Relaxed structures: F-43m CdSe(110) on I41/amd Mg2NF(001)

2 cells of CdSe(110) on 3 of Mg2NF(001), with [1-10] along [100]; the film is strained by +2.0% and −3.8% in the plane and +0.4% along its normal. The learned potential PET-MAD placed the film on the substrate, for up to three pairs of terminations. DFT then relaxed up to 6 Å on each side of the interface, with the rest of the substrate held and the rest of the film rigid, and the same atoms of each slab alone.

The interface (22 Cd, 24 F, 48 Mg, 24 N and 22 Se atoms), relaxed in r2SCAN+rVV10:
140
Lattice="4.1561 0 0 0 12.4684 0 0 0 56" pbc="T T F"
Mg 2.074 2.078 7.058
F 4.154 2.078 7.12
Mg 2.074 6.234 7.058
F 4.154 6.234 7.12
Mg 2.074 10.39 7.058
F 4.154 10.39 7.12
N 2.074 0 7.388
N 2.074 4.156 7.388
N 2.074 8.312 7.388
Mg 4.153 4.154 7.646
Mg 4.153 8.31 7.646
Mg 4.153 12.466 7.646
Mg 2.076 -0.001 9.485
Mg 2.076 4.155 9.485
Mg 2.076 8.312 9.485
N 4.155 0 9.861
F 2.077 2.077 9.918
N 4.155 4.156 9.861
F 2.077 6.233 9.918
N 4.155 8.312 9.861
F 2.077 10.389 9.918
Mg 4.154 2.077 10.25
Mg 4.154 6.234 10.25
Mg 4.154 10.39 10.25
Mg 0 0 11.992
Mg 0 4.156 11.992
Mg 0 8.312 11.992
F 2.078 0 12.361
N 0 2.078 12.361
F 2.078 4.156 12.361
N 0 6.234 12.361
F 2.078 8.312 12.361
N 0 10.39 12.361
Mg 2.078 2.078 12.73
Mg 2.078 6.234 12.73
Mg 2.078 10.39 12.73
Mg 0 2.078 14.489
Mg 0 6.234 14.489
Mg 0 10.39 14.489
F 0 0 14.858
N 2.078 2.078 14.858
F 0 4.156 14.858
N 2.078 6.234 14.858
F 0 8.312 14.858
N 2.078 10.39 14.858
Mg 2.078 0 15.226
Mg 2.078 4.156 15.226
Mg 2.078 8.312 15.226
Mg 2.078 2.078 16.986
Mg 2.078 6.234 16.986
Mg 2.078 10.39 16.986
N 2.078 0 17.354
F 0 2.078 17.354
N 2.078 4.156 17.354
F 0 6.234 17.354
N 2.078 8.312 17.354
F 0 10.39 17.354
Mg 0 0 17.723
Mg 0 4.156 17.723
Mg 0 8.312 17.723
Mg 2.078 0 19.482
Mg 2.078 4.156 19.482
Mg 2.078 8.312 19.482
N 0 0 19.851
F 2.078 2.078 19.851
N 0 4.156 19.851
F 2.078 6.234 19.851
N 0 8.312 19.851
F 2.078 10.39 19.851
Mg 0 2.078 20.22
Mg 0 6.234 20.22
Mg 0 10.39 20.22
Mg 0.001 4.168 21.937
Mg 0.001 8.291 22.038
Mg 0.001 0.009 22.076
F 2.079 4.129 22.298
N 0.001 6.194 22.292
F 2.079 8.329 22.28
N 0.001 2.108 22.37
N 0.001 10.407 22.351
F 2.079 0.015 22.645
Mg 2.079 6.223 22.632
Mg 2.079 2.138 22.698
Mg 2.079 10.34 22.673
F 0.002 8.313 24.261
F 0.001 -0.001 24.425
Mg 0.001 6.245 24.44
Mg 0.001 2.133 24.528
Mg 0.001 10.315 24.497
N 2.079 6.198 24.701
N 2.08 2.154 24.892
Mg 2.079 0.01 25
F 0.001 4.149 25.046
N 2.079 10.357 24.989
Mg 2.079 4.264 25.131
Mg 2.077 8.113 25.292
Cd 2.084 2.15 27.228
Se 0.003 8.174 27.267
Cd 2.08 10.139 27.254
Se 0.006 0.498 27.386
Se 2.09 4.337 28.816
Cd 0.013 6.101 28.848
Se 2.084 10.684 29.767
Cd 0.006 12.237 29.898
Cd 2.095 3.159 31.241
Se 0.019 7.239 31.331
Cd 2.098 8.822 31.591
Se 0.016 1.586 31.691
Se 2.098 4.356 33.62
Cd 0.019 5.968 33.621
Se 2.098 10.591 33.62
Cd 0.019 12.202 33.621
Se 0.019 1.239 35.789
Cd 2.097 2.851 35.79
Se 0.019 7.473 35.789
Cd 2.097 9.085 35.79
Se 2.098 4.356 37.958
Cd 0.019 5.968 37.959
Se 2.098 10.591 37.958
Cd 0.019 12.202 37.959
Se 0.019 1.239 40.126
Cd 2.097 2.851 40.127
Se 0.019 7.473 40.126
Cd 2.097 9.085 40.127
Se 2.098 4.356 42.295
Cd 0.019 5.968 42.296
Se 2.098 10.591 42.295
Cd 0.019 12.202 42.296
Cd 2.103 2.804 44.403
Cd 2.103 9.039 44.403
Se 0.023 1.189 44.503
Se 0.023 7.423 44.503
Se 2.104 4.346 46.557
Se 2.104 10.58 46.557
Cd 0.028 5.961 46.76
Cd 0.028 12.196 46.76
Cd 2.105 2.377 48.216
Cd 2.105 8.611 48.216
Se 0.027 1.083 48.989
Se 0.027 7.317 48.989

The strained slab of F-43m CdSe(110) alone (22 Cd and 22 Se atoms), relaxed in r2SCAN+rVV10:
44
Lattice="4.1561 0 0 0 12.4684 0 0 0 35.84" pbc="T T F"
Se 0.038 1.096 6.889
Se 0.038 7.331 6.889
Cd 2.116 2.391 7.662
Cd 2.116 8.625 7.662
Cd 0.039 5.976 9.119
Cd 0.039 12.21 9.119
Se 2.115 4.36 9.32
Se 2.115 10.594 9.32
Se 0.035 1.202 11.376
Se 0.035 7.436 11.376
Cd 2.114 2.818 11.473
Cd 2.114 9.052 11.473
Se 2.109 4.37 13.582
Cd 0.031 5.981 13.583
Se 2.109 10.604 13.582
Cd 0.031 12.216 13.583
Se 0.031 1.252 15.751
Cd 2.109 2.864 15.752
Se 0.031 7.487 15.751
Cd 2.109 9.099 15.752
Se 2.109 4.37 17.92
Cd 0.031 5.981 17.921
Se 2.109 10.604 17.92
Cd 0.031 12.216 17.921
Se 0.031 1.252 20.088
Cd 2.109 2.864 20.089
Se 0.031 7.487 20.088
Cd 2.109 9.099 20.089
Se 2.109 4.37 22.257
Cd 0.031 5.981 22.258
Se 2.109 10.604 22.257
Cd 0.031 12.216 22.258
Cd 2.114 2.818 24.365
Cd 2.114 9.052 24.365
Se 0.035 1.202 24.465
Se 0.035 7.436 24.465
Se 2.116 4.359 26.519
Se 2.116 10.594 26.519
Cd 0.039 5.975 26.722
Cd 0.039 12.209 26.722
Cd 2.116 2.39 28.178
Cd 2.116 8.624 28.178
Se 0.038 1.096 28.951
Se 0.038 7.33 28.951
